Relaxed surfaces of C5H13O4N3S (P-1)

Miller indices refer to the conventional cell with roughly a = 6.8 Å, b = 6.9 Å, c = 11.8 Å, alpha = 76.9°, beta = 81.1°, gamma = 68.5°. A slab's termination, or an adsorbate's site, needn't be the most stable one. Unless it was free, the lattice is the bulk crystal's, which may come from another functional.

A (100) slab (20 C, 52 H, 12 N, 16 O and 4 S atoms), relaxed in r2SCAN+rVV10:
104
Lattice="6.6624 0 0 2.7544 11.1522 0 0 0 26.2225" pbc="T T F"
H 5.278 10.646 6.725
H 4.484 2.739 7.12
H 5.864 6.582 7.263
N 5.095 7.199 7.46
H 5.236 8.202 7.48
O 5.164 10.193 7.565
C 3.992 6.67 8.013
H 4.337 10.598 7.97
N 3.949 5.307 8.061
C 4.327 2.493 8.167
H 4.333 1.413 8.308
O 0.268 0.128 8.532
C 2.965 7.477 8.499
H 3.04 8.555 8.475
C 2.893 4.773 8.609
H 6.541 10.131 8.611
S 2.701 3.039 8.716
H 8.855 10.783 8.685
H 5.101 2.953 8.778
N 1.868 5.487 9.132
C 1.874 6.873 9.123
O 7.328 10.047 9.194
H 0.339 0.737 9.298
H 7.416 9.076 9.391
H 7.741 5.017 9.627
O 7.57 7.471 9.682
O 6.48 4.269 10.415
H 6.281 6.718 10.489
H 6.703 2.651 10.63
H 7.21 10.99 10.612
O 6.821 1.677 10.785
N 5.481 6.237 10.95
C 5.491 4.853 10.951
H 5.376 0.96 11.202
S 4.673 8.671 11.343
O 4.537 0.461 11.374
H 0.934 1.589 11.389
C 4.395 4.24 11.545
C 4.462 6.943 11.488
H 2.286 8.891 11.509
H 4.332 3.162 11.573
H 3.083 1.194 11.952
H 3.194 10.352 11.996
C 3.377 5.029 12.085
N 3.414 6.4 12.059
C 3.144 9.266 12.067
O 2.28 1.539 12.403
H 2.267 3.436 12.652
N 2.318 4.452 12.661
H 7.433 10.872 12.912
H 6.644 3.054 13.11
H 1.546 4.974 13.055
H 3.092 8.97 13.113
H 8.189 7.05 13.168
H 2.302 1.151 13.31
N 7.417 7.571 13.561
H 7.469 8.587 13.571
O 7.455 10.485 13.819
C 6.359 6.994 14.138
H 6.541 1.671 14.227
C 6.591 2.757 14.156
N 6.321 5.623 14.163
H 6.652 10.829 14.27
H 5.404 8.862 14.65
H 0.787 3.132 14.714
C 5.274 5.08 14.734
C 5.341 7.784 14.677
O 2.444 0.41 14.848
H 8.801 10.434 14.833
S 5.062 3.352 14.88
H 4.36 11.063 15.02
N 4.254 5.786 15.273
C 4.244 7.171 15.272
O 2.915 10.346 15.438
H 2.525 1.033 15.611
H 3.032 9.372 15.592
H 3.454 5.306 15.734
O 3.256 7.754 15.808
O 2.165 4.553 16.541
H 1.995 7.006 16.595
H 2.319 2.948 16.832
H 6.642 0.135 16.924
O 2.408 1.977 17.029
C 7.861 5.15 17.1
N 7.867 6.536 17.091
H 4.634 9.07 17.445
H 0.88 1.24 17.537
S 7.034 8.984 17.506
H 3.194 1.892 17.611
C 6.843 7.25 17.614
O 6.713 0.743 17.691
H 6.696 3.469 17.748
C 6.77 4.546 17.724
H 5.403 10.61 17.914
C 5.409 9.53 18.055
C 5.743 5.353 18.21
N 5.786 6.716 18.162
H 5.398 1.425 18.252
O 4.572 1.83 18.658
H 4.499 3.821 18.743
N 4.64 4.825 18.762
H 3.871 5.441 18.96
H 5.252 9.284 19.102
H 4.458 1.377 19.498

A (100) slab (20 C, 52 H, 12 N, 16 O and 4 S atoms), relaxed in r2SCAN+rVV10:
104
Lattice="6.6624 0 0 2.7544 11.1522 0 0 0 26.0193" pbc="T T F"
H 4.313 2.714 6.886
H 5.792 6.462 6.955
N 5.097 7.104 7.293
H 5.253 8.116 7.281
O 5.367 9.94 7.451
H 0.301 0.827 7.639
C 4.167 2.401 7.917
N 3.902 5.236 7.882
C 3.998 6.601 7.861
H 4.618 10.394 7.869
H 4.1 1.314 7.978
H 6.106 10.031 8.085
O 0.338 0.227 8.39
C 2.843 4.735 8.449
C 3.014 7.432 8.404
H 3.133 8.505 8.392
H 4.976 2.776 8.543
S 2.591 3.003 8.54
H 8.286 10.399 8.809
N 1.859 5.47 9.015
C 1.915 6.856 9.037
H 0.358 0.816 9.192
O 7.466 10.052 9.211
H 7.588 9.074 9.371
H 7.719 5.013 9.498
O 7.641 7.471 9.631
O 6.433 4.247 10.231
H 6.289 6.706 10.368
H 6.678 2.651 10.464
O 6.816 1.676 10.619
H 7.267 10.978 10.602
C 5.461 4.841 10.787
N 5.48 6.227 10.816
H 5.384 0.986 11.154
H 0.937 1.6 11.22
O 4.56 0.475 11.35
S 4.711 8.665 11.279
H 4.276 3.159 11.38
C 4.36 4.236 11.379
C 4.479 6.937 11.385
H 2.332 8.923 11.5
H 3.075 1.204 11.821
C 3.364 5.031 11.951
N 3.43 6.4 11.959
H 3.277 10.346 12.03
C 3.206 9.258 12.057
O 2.251 1.54 12.243
H 2.239 3.445 12.509
N 2.298 4.46 12.521
H 6.569 3.105 12.929
H 7.479 10.879 12.871
H 1.55 4.983 12.956
H 2.256 1.145 13.149
H 8.186 7.04 13.064
H 3.166 8.919 13.09
N 7.437 7.563 13.498
H 7.496 8.579 13.511
O 7.484 10.483 13.776
H 6.459 1.678 13.99
C 6.529 2.765 13.962
N 6.305 5.623 14.06
C 6.371 6.993 14.068
H 6.661 10.82 14.198
H 7.403 3.1 14.52
C 5.257 5.086 14.634
C 5.376 7.787 14.64
H 5.46 8.864 14.64
O 2.421 0.396 14.67
S 5.024 3.358 14.74
H 8.798 10.423 14.799
H 4.352 11.037 14.865
N 4.256 5.797 15.204
C 4.274 7.182 15.232
H 2.468 1.045 15.417
O 2.919 10.347 15.4
H 3.058 9.373 15.555
H 3.447 5.317 15.651
O 3.303 7.777 15.788
O 2.094 4.552 16.388
H 2.017 7.01 16.522
H 2.147 2.949 16.648
H 6.623 0.056 16.828
O 2.27 1.972 16.808
C 7.821 5.167 16.982
N 7.877 6.553 17.005
H 1.449 1.624 17.21
S 7.144 9.02 17.479
H 4.76 9.248 17.476
O 6.643 0.644 17.629
H 6.602 3.518 17.627
C 6.721 4.592 17.615
C 6.892 7.288 17.57
H 3.63 1.993 17.934
H 5.635 10.709 18.041
H 5.117 1.629 18.15
N 5.834 6.788 18.137
C 5.568 9.623 18.102
C 5.738 5.422 18.159
H 0.017 0.044 18.381
O 4.368 2.084 18.569
H 4.482 3.907 18.738
N 4.639 4.92 18.727
H 3.944 5.561 19.064
H 5.422 9.31 19.133

A (101) slab (20 C, 52 H, 12 N, 16 O and 4 S atoms), relaxed in r2SCAN+rVV10:
104
Lattice="6.6624 0 0 0.4274 12.4876 0 0 0 27.5819" pbc="T T F"
H 4.441 0.884 6.961
H 4.732 11.617 7.255
C 4.301 0.115 7.716
H 5.084 0.18 8.468
S 2.683 0.276 8.491
H 4.89 8.903 8.541
H 5.85 4.056 9.02
N 3.928 2.565 9.059
C 2.874 1.828 9.27
N 5.08 4.501 9.489
O 5.017 9.151 9.46
H 5.877 9.698 9.489
O 0.502 10.512 9.514
C 3.976 3.768 9.703
H 0.403 11.422 9.882
H 5.23 5.346 10.034
H 1.274 10.126 9.978
N 1.852 2.179 10.085
H 1.062 1.523 10.278
H 3.49 9.573 10.341
C 2.949 4.221 10.529
H 5.192 7.742 10.497
O 6.459 0.484 10.568
C 1.861 3.384 10.77
O 2.696 9.645 10.905
H 3.023 5.165 11.047
H 4.739 11.442 11.027
O 5.189 6.962 11.093
C 5.477 0.726 11.329
H 2.738 8.861 11.5
C 4.805 12.39 11.541
O 0.897 3.619 11.558
H 4.384 7.065 11.651
H 6.275 2.568 11.868
H 6.541 6.447 11.949
N 5.472 1.925 12.025
H 0.744 5.133 12.118
H 2.662 11.162 12.079
H 0.389 10.602 12.288
C 3.362 0.319 12.404
O 0.65 6.072 12.438
H 2.102 6.919 12.392
O 2.93 7.453 12.483
H 0.303 8.851 12.591
N 2.726 12.026 12.612
C 4.456 2.269 12.847
N 3.407 1.518 13.072
C 0.35 9.834 13.059
H 1.953 12.288 13.21
H 3.005 7.629 13.453
S 4.671 3.839 13.583
H 1.215 9.896 13.719
H 2.286 3.93 13.863
S 5.492 9.987 13.999
H 0.496 6.197 14.129
H 1.548 1.538 14.372
C 3.15 3.992 14.523
N 6.756 12.308 14.51
C 5.707 11.558 14.735
N 0.774 1.8 14.97
H 3.197 4.975 14.99
O 0.57 6.373 15.099
O 2.85 7.754 15.144
C 6.373 1.019 15.178
H 1.398 6.907 15.19
H 3.112 3.224 15.294
H 0.839 2.664 15.503
H 2.756 8.693 15.464
H 3.622 7.379 15.633
N 4.69 11.901 15.557
H 3.888 11.258 15.714
H 5.778 6.761 15.931
C 5.358 1.436 16.041
O 2.603 10.207 16.024
H 0.762 4.965 16.082
C 4.258 0.613 16.253
O 4.973 6.864 16.489
H 0.478 8.661 16.534
H 5.424 2.384 16.555
O 0.805 4.181 16.677
C 1.64 10.442 16.812
O 3.276 0.855 17.014
H 4.971 6.084 17.085
C 0.552 9.605 17.053
H 6.673 4.253 17.241
H 2.439 12.303 17.303
H 4.933 8.48 17.548
N 1.648 11.647 17.497
H 2.226 3.7 17.604
H 3.097 2.404 17.7
C 6.187 10.058 17.879
O 2.999 3.314 18.068
H 4.286 4.128 18.093
O 5.146 4.675 18.121
N 5.083 9.325 18.093
C 0.627 11.998 18.312
N 6.234 11.261 18.523
H 4.313 9.77 18.562
H 5.273 4.923 19.041
S 0.39 1.062 19.091
H 4.651 1.158 19.114
C 5.434 1.223 19.866
H 5.431 2.209 20.327
H 5.294 0.454 20.621

A (111) slab (30 C, 78 H, 18 N, 24 O and 6 S atoms), relaxed in r2SCAN+rVV10:
156
Lattice="7.5393 0 0 -2.6768 11.5099 0 0 0 29.3627" pbc="T T F"
H -0.605 7.192 6.709
H -0.395 2.01 7.022
S 1.392 0.037 7.126
N 0.432 2.431 7.426
H 1.073 11.129 7.375
O -0.74 4.363 7.493
H -0.713 5.878 7.578
O -0.672 6.898 7.622
C 1.526 1.677 7.702
H 0.049 9.721 7.712
C 0.329 3.777 7.786
C 0.165 10.793 7.867
N 2.573 2.13 8.335
O 2.93 9.614 8.329
C 1.45 4.284 8.445
H 5.676 7.71 8.637
H 3.779 9.202 8.572
C 2.527 3.445 8.736
H 2.264 9.02 8.724
H 1.451 5.312 8.776
H 0.525 7.47 8.789
H 0.192 11.007 8.934
H 2.764 11.307 8.928
H 4.623 1.342 9.079
N 5.449 0.778 9.23
O 5.125 8.196 9.287
N 3.566 3.897 9.443
O 1.111 7.844 9.48
H 4.387 3.337 9.628
H 3.546 4.858 9.777
H 4.835 10.82 9.936
C 6.465 1.197 9.992
H 6.098 5.212 9.976
H -1.791 8.538 9.973
H 3.993 7.181 10.065
H 0.52 8.304 10.125
H 2.442 7.003 10.153
C -0.019 0.331 10.29
N 6.434 2.496 10.429
O 3.29 6.615 10.465
C 1.073 0.807 11.006
C -0.064 2.906 11.11
C 6.115 5.273 11.064
O -0.649 9.043 11.089
H -0.593 10.035 11.168
O 2.116 0.151 11.308
N 1.002 2.13 11.408
H -1.402 6.314 11.386
H 5.249 4.775 11.495
S 0.083 4.542 11.707
H 1.815 2.511 11.938
H -0.682 8.689 12.012
H 3.237 6.074 12.06
H 3.438 0.751 12.163
S 2.495 10.238 12.367
H 4.865 9.99 12.58
N 4.256 1.135 12.682
H 3.967 8.456 12.683
O 3.133 3.107 12.799
H 3.16 4.727 12.908
C 5.326 0.361 12.969
O 3.203 5.72 12.982
C 3.996 9.495 13.01
C 4.182 2.457 13.089
N 6.376 0.774 13.635
O -0.729 8.169 13.602
C 5.282 2.936 13.791
H 1.986 6.404 13.939
H 0.11 7.764 13.918
H -1.442 7.616 14.002
C 6.352 2.078 14.059
H 5.289 3.955 14.148
H 4.371 6.211 14.074
H 4.012 9.549 14.098
H -1.005 9.942 14.276
H -1.821 11.48 14.388
O 1.402 6.854 14.598
N -1.021 10.903 14.611
N -0.132 2.52 14.752
O 4.985 6.568 14.765
H 0.668 1.942 14.975
H -0.148 3.48 15.086
H 1.098 9.467 15.215
H 2.374 3.873 15.264
H 2.015 7.211 15.288
C 0.034 11.344 15.304
H -1.263 5.658 15.445
H 0.289 5.806 15.361
H 4.4 7.018 15.423
C 1.104 10.486 15.572
N 2.687 1.138 15.728
O -0.424 5.253 15.761
C 2.204 10.965 16.274
C 3.737 1.552 16.394
C 2.39 3.927 16.353
O 3.183 7.702 16.381
H 3.226 8.695 16.455
O 3.253 10.315 16.564
N 4.807 0.777 16.68
H 2.419 4.966 16.68
H 1.521 3.433 16.783
S 3.891 3.185 16.996
H 5.625 1.161 17.199
H 3.15 7.348 17.303
H -0.471 4.733 17.351
H 4.571 10.912 17.425
S -1.236 8.88 17.656
H 1.137 8.648 17.868
H 0.248 7.108 17.976
N -2.155 11.293 17.955
O 6.947 1.761 18.055
H -0.56 3.387 18.194
O -0.504 4.379 18.274
C 0.271 8.15 18.299
C -1.089 10.516 18.253
C 0.451 1.106 18.357
O 3.096 6.807 18.897
N -0.047 10.926 18.934
C 1.543 1.581 19.073
H 5.866 5.118 19.238
H 3.944 6.419 19.21
H 2.393 6.241 19.298
C 2.598 0.716 19.37
H 1.551 2.602 19.427
H 0.638 4.884 19.389
H 0.289 8.21 19.386
H 2.84 8.564 19.585
H 1.999 10.086 19.734
O 5.275 5.578 19.883
N 2.82 9.525 19.92
N 3.614 1.134 20.133
O 1.261 5.227 20.076
H 4.44 0.571 20.284
H 3.622 2.115 20.434
H 6.194 2.415 20.428
H 4.122 4.403 20.639
H 5.861 5.952 20.573
H 4.935 8.11 20.586
C 3.86 9.977 20.627
H 0.71 5.712 20.726
H 2.607 4.22 20.79
C 4.936 9.138 20.918
O 3.456 3.808 21.034
N 3.814 11.292 21.028
C 6.221 2.63 21.496
C -1.482 9.645 21.577
C -0.002 0.235 21.66
H 6.337 3.701 21.651
O -0.481 6.524 21.741
H -0.44 7.545 21.785
O -0.413 9.06 21.869
N -1.585 10.992 21.937
H 5.314 2.293 21.988
S 0.132 1.875 22.237
H -0.758 11.412 22.34
H -0.548 6.23 22.653
